Relaxed crystal structures

V3Ge2Si4 (I4/mmm), relaxed in r2SCAN:
{"group": "I4/mmm", "cell": {"a": 3.164, "c": 23.701}, "sites": [["V", "2a", 0, 0, 0], ["V", "4e", 0, 0, 0.3313], ["Ge", "4e", 0, 0, 0.443], ["Si", "4e", 0, 0, 0.1166], ["Si", "4e", 0, 0, 0.2225]]}

TiBeGe (I4/mmm), relaxed in r2SCAN:
{"group": "I4/mmm", "cell": {"a": 3.615, "c": 12.362}, "sites": [["Be", "4c", 0, 0.5, 0], ["Ti", "4e", 0, 0, 0.3428], ["Ge", "4e", 0, 0, 0.1322]]}

TiCoBe2Ge (I4/mmm), relaxed in r2SCAN:
{"group": "I4/mmm", "cell": {"a": 3.678, "c": 16.975}, "sites": [["Co", "2a", 0, 0, 0], ["Co", "2b", 0, 0, 0.5], ["Be", "8g", 0, 0.5, 0.0685], ["Ge", "4e", 0, 0, 0.1612], ["Ti", "4e", 0, 0, 0.3171]]}

Ti3Al5Ge2 (I4/mmm), relaxed in r2SCAN:
{"group": "I4/mmm", "cell": {"a": 3.762, "c": 22.383}, "sites": [["Ti", "2a", 0, 0, 0], ["Al", "2b", 0, 0, 0.5], ["Al", "8g", 0, 0.5, 0.0945], ["Ge", "4e", 0, 0, 0.1897], ["Ti", "4e", 0, 0, 0.3039]]}

TiV2BeGe (I4/mmm), relaxed in r2SCAN:
{"group": "I4/mmm", "cell": {"a": 3.573, "c": 20.783}, "sites": [["Be", "2a", 0, 0, 0], ["Be", "2b", 0, 0, 0.5], ["V", "8g", 0, 0.5, 0.0806], ["Ge", "4e", 0, 0, 0.1713], ["Ti", "4e", 0, 0, 0.2975]]}

TiV2GeSi (I4/mmm), relaxed in r2SCAN:
{"group": "I4/mmm", "cell": {"a": 3.633, "c": 21.221}, "sites": [["Si", "2a", 0, 0, 0], ["Si", "2b", 0, 0, 0.5], ["V", "8g", 0, 0.5, 0.0873], ["Ge", "4e", 0, 0, 0.176], ["Ti", "4e", 0, 0, 0.2996]]}

TiBeGe (P4/nmm), relaxed in r2SCAN:
{"group": "P4/nmm", "origin": 1, "cell": {"a": 3.561, "c": 6.307}, "sites": [["Be", "2a", 0, 0, 0], ["Ge", "2c", 0, 0.5, 0.2428], ["Ti", "2c", 0, 0.5, 0.6545]]}

TiFeBe2Ge (I4/mmm), relaxed in r2SCAN:
{"group": "I4/mmm", "cell": {"a": 3.523, "c": 19.234}, "sites": [["Fe", "2a", 0, 0, 0], ["Fe", "2b", 0, 0, 0.5], ["Be", "8g", 0, 0.5, 0.0849], ["Ge", "4e", 0, 0, 0.1662], ["Ti", "4e", 0, 0, 0.303]]}

TiFeBe2Ge (I4/mmm), no spin, relaxed in r2SCAN:
{"group": "I4/mmm", "cell": {"a": 3.718, "c": 16.751}, "sites": [["Fe", "2a", 0, 0, 0], ["Fe", "2b", 0, 0, 0.5], ["Be", "8g", 0, 0.5, 0.0689], ["Ge", "4e", 0, 0, 0.16], ["Ti", "4e", 0, 0, 0.3175]]}

TiBe2Ge (I4/mmm), relaxed in r2SCAN:
{"group": "I4/mmm", "cell": {"a": 3.599, "c": 15.05}, "sites": [["Be", "4c", 0, 0.5, 0], ["Be", "4d", 0, 0.5, 0.25], ["Ti", "4e", 0, 0, 0.114], ["Ge", "4e", 0, 0, 0.367]]}
